Relaxed point defects in Sr6Mg13Sb13 (P-3)

Each is one defect in a periodic cell, named by the atoms that it adds and removes. Nearby atoms may have rearranged, and its site needn't be the most stable one. Unless it was free, the lattice is the bulk crystal's, which may come from another functional.

One Sr vacancy (Mg52Sb52Sr23), relaxed in r2SCAN:
127
Lattice="0 0 15.7154 17.0159 0 0 -25.5239 14.7362 15.7154" pbc="T T T"
Sb 9.81 0.383 2.047
Sb 5.248 1.516 2.023
Mg 2.599 0.75 2.91
Mg -1.929 1.859 2.9
Mg -3.913 3.754 4.901
Mg 9.775 0.422 4.997
Mg 5.265 1.518 4.97
Mg 0.655 2.607 4.952
Sb 2.638 0.76 5.816
Sb -1.964 1.894 5.814
Sb 10.504 3.029 5.83
Sb 5.87 4.162 5.834
Sb 1.307 5.298 5.848
Sr -5.921 5.644 7.846
Sr -10.468 6.758 7.847
Sr 12.448 1.132 7.856
Sr 3.267 3.359 7.853
Sr -1.299 4.48 7.854
Sb 9.833 0.361 9.89
Sb 5.212 1.504 9.878
Sb 0.65 2.656 9.891
Sb -3.942 3.78 9.865
Sb -8.508 4.93 9.885
Sb 3.928 6.039 9.887
Sb -0.653 7.176 9.886
Sb -5.237 8.317 9.887
Mg 10.418 3.004 10.725
Mg 5.922 4.12 10.733
Mg 2.563 0.741 10.754
Mg -1.945 1.862 10.753
Mg 1.306 5.259 10.796
Mg -3.278 6.414 10.777
Mg -7.857 7.548 10.794
Mg -12.427 8.687 10.78
Mg -17.015 9.828 10.781
Mg 9.839 0.364 12.766
Mg 5.212 1.502 12.759
Mg 0.643 2.617 12.801
Mg -3.922 3.751 12.762
Mg -8.502 4.929 12.761
Mg 3.935 6.032 12.784
Mg -0.654 7.175 12.789
Mg -5.236 8.32 12.79
Mg -9.808 9.479 12.77
Mg -14.39 10.582 12.792
Mg -18.979 11.732 12.785
Sb 2.614 0.755 13.682
Sb -1.971 1.896 13.669
Sb 10.469 3.021 13.675
Sb 5.895 4.149 13.679
Sb 1.315 5.3 13.705
Sb -3.275 6.416 13.683
Sb -7.852 7.578 13.708
Sb -12.427 8.689 13.687
Sb -17.017 9.828 13.688
Sb -4.571 10.956 13.708
Sb -9.16 12.088 13.674
Sr 12.478 1.122 15.717
Sr 7.864 2.265 15.71
Sr 3.25 3.365 15.717
Sr -1.283 4.48 15.705
Sr -5.899 5.662 15.705
Sr -10.469 6.786 15.71
Sr 1.966 7.948 15.718
Sr -2.621 9.054 15.718
Sr -7.21 10.264 15.725
Sr -11.735 11.371 15.729
Sr -16.369 12.484 15.73
Sr -20.984 13.62 15.722
Sb -3.913 3.785 17.701
Sb 3.915 6.057 17.724
Sb -0.651 7.175 17.743
Sb -5.24 8.31 17.745
Sb -9.812 9.437 17.728
Sb -14.397 10.59 17.749
Sb -18.986 11.696 17.725
Sb 0.665 2.65 17.75
Sb 8.506 4.9 17.758
Sb -6.535 12.847 17.756
Sb -11.141 13.977 17.759
Mg -3.272 6.415 18.64
Mg -7.86 7.54 18.649
Mg -12.43 8.696 18.642
Mg -17.016 9.824 18.646
Mg -9.151 12.134 18.621
Mg 10.498 3.024 18.671
Mg 5.872 4.166 18.671
Mg 1.305 5.259 18.658
Mg -4.604 10.975 18.658
Mg -13.73 13.252 18.671
Mg -18.337 14.342 18.674
Mg 3.932 6.034 20.64
Mg -9.811 9.474 20.634
Mg -18.983 11.729 20.641
Mg 8.492 4.846 20.706
Mg -0.656 7.175 20.65
Mg -5.244 8.311 20.652
Mg -14.396 10.592 20.656
Mg -6.569 12.875 20.673
Mg -11.095 13.993 20.673
Sb -3.273 6.421 21.544
Sb -7.863 7.549 21.544
Sb -12.434 8.695 21.545
Sb -17.017 9.824 21.549
Sb -9.164 12.085 21.534
Sb -4.579 10.948 21.563
Sb -13.758 13.231 21.568
Sb -18.337 14.342 21.553
Sr 1.971 7.937 23.582
Sr -2.62 9.065 23.582
Sr -7.216 10.247 23.571
Sr -11.748 11.378 23.575
Sr -16.38 12.51 23.585
Sr -20.968 13.632 23.571
Sb -9.817 9.44 25.582
Sb -14.395 10.58 25.605
Sb -18.981 11.718 25.604
Sb -6.54 12.835 25.606
Sb -11.141 13.978 25.612
Mg -4.599 10.98 26.513
Mg -9.156 12.132 26.474
Mg -13.728 13.24 26.531
Mg -18.316 14.409 26.45
Mg -6.565 12.865 28.516
Mg -11.091 13.992 28.524
Sb -13.737 13.211 29.447
Sb -18.322 14.366 29.396

One Mg vacancy (Mg51Sb52Sr24), relaxed in r2SCAN:
127
Lattice="0 0 15.7154 17.0159 0 0 -25.5239 14.7362 15.7154" pbc="T T T"
Sb 9.766 0.364 2.023
Sb 5.262 1.528 1.989
Mg -1.879 1.744 2.234
Mg 2.681 0.662 2.846
Mg -4.233 4.073 4.793
Mg 9.747 0.354 4.919
Mg 5.23 1.575 4.869
Sb 0.476 2.619 5.107
Sb 2.599 0.816 5.776
Sb 5.924 4.159 5.841
Sb 1.359 5.294 5.827
Sb 10.494 2.967 5.861
Sr 7.82 2.254 7.9
Sr 3.282 3.378 7.947
Sr -5.9 5.684 7.911
Sr -10.463 6.816 7.883
Sr -1.232 4.606 8.015
Sr 12.329 1.039 8.052
Sb 9.774 0.364 9.935
Sb 5.227 1.514 9.89
Sb 0.645 2.662 9.89
Sb -3.909 3.761 9.855
Sb 8.509 4.909 9.889
Sb 3.926 6.051 9.906
Sb -0.647 7.203 9.928
Sb -5.237 8.318 9.902
Mg 2.558 0.745 10.805
Mg -1.92 1.853 10.82
Mg 10.469 3.025 10.797
Mg 5.892 4.152 10.797
Mg 1.31 5.247 10.835
Mg -3.288 6.425 10.796
Mg -7.86 7.568 10.791
Mg -12.415 8.698 10.799
Mg -17.018 9.853 10.822
Mg 9.8 0.357 12.828
Mg 5.175 1.504 12.798
Mg 0.638 2.606 12.84
Mg -3.88 3.738 12.802
Mg -8.501 4.925 12.792
Mg 3.93 6.051 12.808
Mg -0.646 7.18 12.826
Mg -5.237 8.335 12.802
Mg -9.797 9.501 12.778
Mg -14.397 10.573 12.814
Mg -19.004 11.713 12.823
Sb 2.609 0.778 13.718
Sb 10.476 3.028 13.684
Sb 5.903 4.163 13.684
Sb 1.32 5.295 13.744
Sb -3.28 6.427 13.688
Sb -7.847 7.561 13.688
Sb -12.425 8.685 13.69
Sb -0.006 9.824 13.711
Sb -4.588 10.957 13.727
Sb -9.173 12.086 13.7
Sb -1.963 1.901 13.783
Sr 12.387 1.083 15.652
Sr 7.849 2.271 15.681
Sr 3.314 3.376 15.678
Sr -1.305 4.59 15.657
Sr -5.896 5.687 15.694
Sr -10.444 6.81 15.69
Sr 1.993 7.962 15.703
Sr -2.639 9.092 15.713
Sr -7.223 10.259 15.697
Sr -11.733 11.328 15.679
Sr -16.387 12.455 15.717
Sr -21.006 13.608 15.694
Sb 3.968 6.051 17.734
Sb -0.636 7.202 17.738
Sb -9.81 9.418 17.731
Sb -6.527 12.822 17.746
Sb -3.891 3.743 17.769
Sb -8.477 4.904 17.751
Sb -5.226 8.306 17.764
Sb -14.397 10.579 17.762
Sb -18.988 11.705 17.762
Sb -11.194 13.894 17.779
Sb 0.729 2.674 17.935
Mg 10.434 2.962 18.614
Mg 5.927 4.153 18.634
Mg 1.365 5.391 18.602
Mg -3.238 6.467 18.608
Mg -12.418 8.707 18.648
Mg -9.105 12.076 18.59
Mg -13.826 13.232 18.639
Mg -18.371 14.342 18.642
Mg -7.845 7.56 18.654
Mg -17.01 9.854 18.652
Mg -4.603 10.981 18.669
Mg -11.254 13.488 20.52
Mg 4.031 6.05 20.616
Mg -0.665 7.195 20.615
Mg -9.809 9.461 20.635
Mg -6.613 12.84 20.619
Mg -8.478 4.929 20.655
Mg -5.248 8.343 20.66
Mg -14.399 10.56 20.662
Mg -19.003 11.703 20.659
Sb -3.23 6.412 21.575
Sb -7.839 7.558 21.564
Sb -12.448 8.683 21.566
Sb 0.001 9.797 21.574
Sb -4.591 10.985 21.591
Sb -9.165 12.072 21.552
Sb -13.809 13.238 21.601
Sb -18.397 14.363 21.562
Sr -2.634 9.102 23.635
Sr -7.216 10.274 23.627
Sr -11.735 11.382 23.646
Sr -16.411 12.458 23.632
Sr 1.991 7.986 23.673
Sr -21.019 13.594 23.68
Sb -9.817 9.444 25.593
Sb -14.401 10.593 25.632
Sb -19 11.716 25.639
Sb -6.556 12.854 25.639
Sb -11.146 14 25.636
Mg -9.158 12.14 26.515
Mg -18.367 14.361 26.541
Mg -4.642 10.999 26.55
Mg -13.706 13.235 26.56
Mg -6.594 12.892 28.551
Mg -11.081 13.995 28.566
Sb -13.761 13.206 29.445
Sb -18.343 14.36 29.424

One Sb vacancy (Mg52Sb51Sr24), relaxed in r2SCAN:
127
Lattice="0 0 15.7154 17.0159 0 0 -25.5239 14.7362 15.7154" pbc="T T T"
Sb 9.83 0.374 2.019
Sb 5.265 1.544 1.985
Mg 2.99 0.377 3.074
Mg -2.477 1.721 3.073
Mg 9.829 0.362 4.928
Mg -3.951 3.841 4.949
Mg 5.296 1.546 4.95
Mg 0.607 2.456 5.607
Sb 2.705 0.721 5.809
Sb -2.057 1.892 5.806
Sb 10.477 3.017 5.821
Sb 5.935 4.164 5.849
Sb 1.292 5.234 5.815
Sr 12.453 1.091 7.892
Sr 7.884 2.249 7.863
Sr 3.325 3.38 7.919
Sr -1.365 4.541 7.92
Sr -5.913 5.681 7.861
Sr -10.46 6.825 7.864
Sb 0.657 2.659 9.821
Sb 9.818 0.366 9.894
Sb 5.259 1.506 9.862
Sb -3.949 3.781 9.857
Sb -8.504 4.916 9.87
Sb 3.923 6.051 9.889
Sb -0.652 7.183 9.894
Sb -5.244 8.33 9.877
Mg 2.576 0.754 10.747
Mg -1.928 1.861 10.745
Mg 10.469 3.014 10.775
Mg 5.901 4.153 10.755
Mg 1.295 5.238 10.786
Mg -3.296 6.429 10.755
Mg -7.862 7.574 10.766
Mg -12.422 8.701 10.778
Mg -17.012 9.831 10.789
Mg -3.905 3.753 12.746
Mg 9.826 0.365 12.792
Mg 5.213 1.492 12.752
Mg 0.644 2.604 12.76
Mg -8.471 4.927 12.762
Mg 3.926 6.058 12.779
Mg -0.653 7.188 12.783
Mg -5.256 8.357 12.766
Mg -9.808 9.507 12.761
Mg -14.394 10.588 12.789
Mg -18.988 11.717 12.794
Sb 5.933 4.17 13.645
Sb -3.303 6.458 13.646
Sb 2.626 0.787 13.675
Sb -1.955 1.917 13.674
Sb 10.484 3.026 13.674
Sb 1.305 5.276 13.731
Sb -7.857 7.574 13.665
Sb -12.431 8.692 13.679
Sb -17.019 9.826 13.693
Sb -4.585 10.97 13.701
Sb -9.165 12.097 13.676
Sr 3.419 3.388 15.537
Sr -1.442 4.591 15.537
Sr 12.495 1.108 15.669
Sr 7.898 2.261 15.678
Sr -5.917 5.697 15.677
Sr -10.444 6.822 15.674
Sr 1.973 7.951 15.681
Sr -2.648 9.099 15.697
Sr -7.23 10.263 15.69
Sr -11.737 11.368 15.69
Sr -16.36 12.471 15.715
Sr -21.005 13.613 15.673
Sb -3.932 3.823 17.698
Sb -8.502 4.914 17.731
Sb 3.941 5.991 17.723
Sb -0.692 7.143 17.726
Sb -5.243 8.326 17.738
Sb -9.829 9.43 17.717
Sb -14.4 10.564 17.74
Sb -18.986 11.709 17.741
Sb -6.569 12.825 17.748
Sb -11.129 13.944 17.747
Mg 10.462 3.01 18.635
Mg -7.86 7.569 18.638
Mg -12.433 8.693 18.639
Mg -17.013 9.831 18.64
Mg -18.303 14.345 18.635
Mg 5.932 4.153 18.672
Mg -3.317 6.447 18.671
Mg -4.608 10.988 18.663
Mg -9.167 12.098 18.662
Mg -13.717 13.22 18.661
Mg 1.423 5.753 18.807
Mg -8.471 4.927 20.645
Mg -9.819 9.464 20.631
Mg -14.4 10.573 20.648
Mg -18.991 11.708 20.646
Mg 3.988 6.02 20.696
Mg -0.726 7.186 20.694
Mg -5.259 8.349 20.65
Mg -6.614 12.804 20.712
Mg -11.1 13.904 20.709
Sb -7.857 7.566 21.541
Sb -12.446 8.673 21.539
Sb -0.007 9.808 21.543
Sb -18.315 14.35 21.539
Sb -3.306 6.453 21.567
Sb -4.573 10.957 21.573
Sb -9.179 12.049 21.557
Sb -13.762 13.202 21.57
Sr 1.966 7.943 23.593
Sr -2.63 9.09 23.602
Sr -7.217 10.266 23.591
Sr -11.747 11.375 23.594
Sr -16.362 12.464 23.589
Sr -20.971 13.583 23.611
Sb -9.819 9.451 25.578
Sb -14.399 10.578 25.605
Sb -18.975 11.712 25.615
Sb -6.538 12.857 25.607
Sb -11.135 13.984 25.609
Mg -4.618 11.003 26.514
Mg -9.15 12.146 26.478
Mg -13.697 13.232 26.521
Mg -18.318 14.357 26.505
Mg -6.584 12.895 28.514
Mg -11.08 13.999 28.516
Sb -13.746 13.219 29.422
Sb -18.323 14.36 29.404
